Relaxed point defects in Al2CoMn (R-3m)

Each is one defect in a periodic cell, named by the atoms that it adds and removes. Nearby atoms may have rearranged, and its site needn't be the most stable one. Unless it was free, the lattice is the bulk crystal's, which may come from another functional.

One Mn vacancy (Al44Co22Mn21, net moment 38.8 μB), relaxed in r2SCAN:
87
Lattice="8.2169 -7.1161 0 -8.2169 -2.372 6.7706 -2.0542 -8.3021 -6.7706" pbc="T T T"
Al 6.155 -15.41 -6.76
Mn -0.013 -9.499 -5.992
Al 2.064 -10.668 -4.956
Al 4.117 -14.236 -4.916
Al -2.059 -10.688 -4.916
Co 0.011 -11.868 -4.28
Co 4.113 -11.854 -4.295
Co -2.049 -8.311 -4.252
Co 2.084 -8.289 -4.303
Al 2.077 -13.061 -3.388
Al -2.051 -13.035 -3.371
Al -4.109 -9.508 -3.399
Al 0.016 -9.493 -3.397
Al 4.115 -9.483 -3.396
Al -2.049 -5.931 -3.391
Co 0.012 -14.232 -2.483
Co 2.091 -10.689 -2.516
Co 6.169 -10.651 -2.497
Co -2.042 -10.669 -2.434
Co -4.084 -7.138 -2.437
Co -0.009 -7.128 -2.437
Al -4.125 -11.881 -1.854
Al 4.125 -11.853 -1.851
Al -6.171 -8.325 -1.851
Al 2.077 -8.312 -1.86
Al 0.046 -11.877 -1.833
Al -2.045 -8.312 -1.754
Al 6.166 -8.29 -1.811
Al -0.004 -4.73 -1.84
Mn -6.179 -13.058 -0.786
Mn 2.138 -13.104 -0.777
Mn -2.041 -12.956 -0.763
Mn -8.229 -9.479 -0.775
Mn -4.182 -9.546 -0.84
Mn 0.097 -9.539 -0.835
Mn 4.115 -9.484 -0.793
Mn 1.979 -5.978 -0.765
Mn -2.05 -5.845 -0.831
Mn 0.007 -2.364 -0.772
Al -4.094 -14.206 -0.016
Al 0.013 -14.208 0.003
Al -6.189 -10.689 -0.006
Al 2.094 -10.711 -0.002
Al 4.088 -7.114 -0.014
Al 2.044 -3.586 0.01
Al -2.051 -3.538 0.006
Al -2.046 -10.459 0.115
Al -3.924 -7.234 0.112
Al -0.177 -7.226 0.116
Mn -2.051 -15.41 0.787
Mn -4.079 -11.821 0.772
Mn -0.019 -11.815 0.79
Mn -6.128 -8.298 0.784
Mn 2.015 -8.308 0.776
Mn 6.155 -8.292 0.78
Mn -4.085 -4.802 0.779
Mn -0.017 -4.79 0.794
Mn 4.127 -4.745 0.779
Al -2.05 -13.041 1.834
Al -8.211 -9.489 1.85
Al 4.1 -9.505 1.811
Al -4.019 -9.437 1.787
Al -0.086 -9.431 1.798
Al -2.056 -6.04 1.795
Al -6.173 -5.922 1.833
Al 2.063 -5.933 1.836
Co 2.032 -10.661 2.482
Co -8.214 -7.109 2.485
Co 4.108 -7.128 2.474
Co -2.062 -3.598 2.474
Co -2.052 -10.715 2.56
Co -4.16 -7.096 2.562
Co 0.041 -7.086 2.568
Al -2.057 -8.299 3.317
Al 0.001 -11.847 3.391
Al -6.176 -8.31 3.392
Al 2.05 -8.304 3.385
Al -4.122 -4.749 3.381
Co -4.094 -9.478 4.249
Co -0.018 -9.461 4.264
Co -2.065 -5.95 4.253
Co -6.176 -5.928 4.289
Co -4.134 -2.393 4.256
Al -6.178 -3.551 4.935
Al -4.132 -7.129 4.966
Al -0.002 -7.085 4.973
Mn -2.061 -8.289 5.996
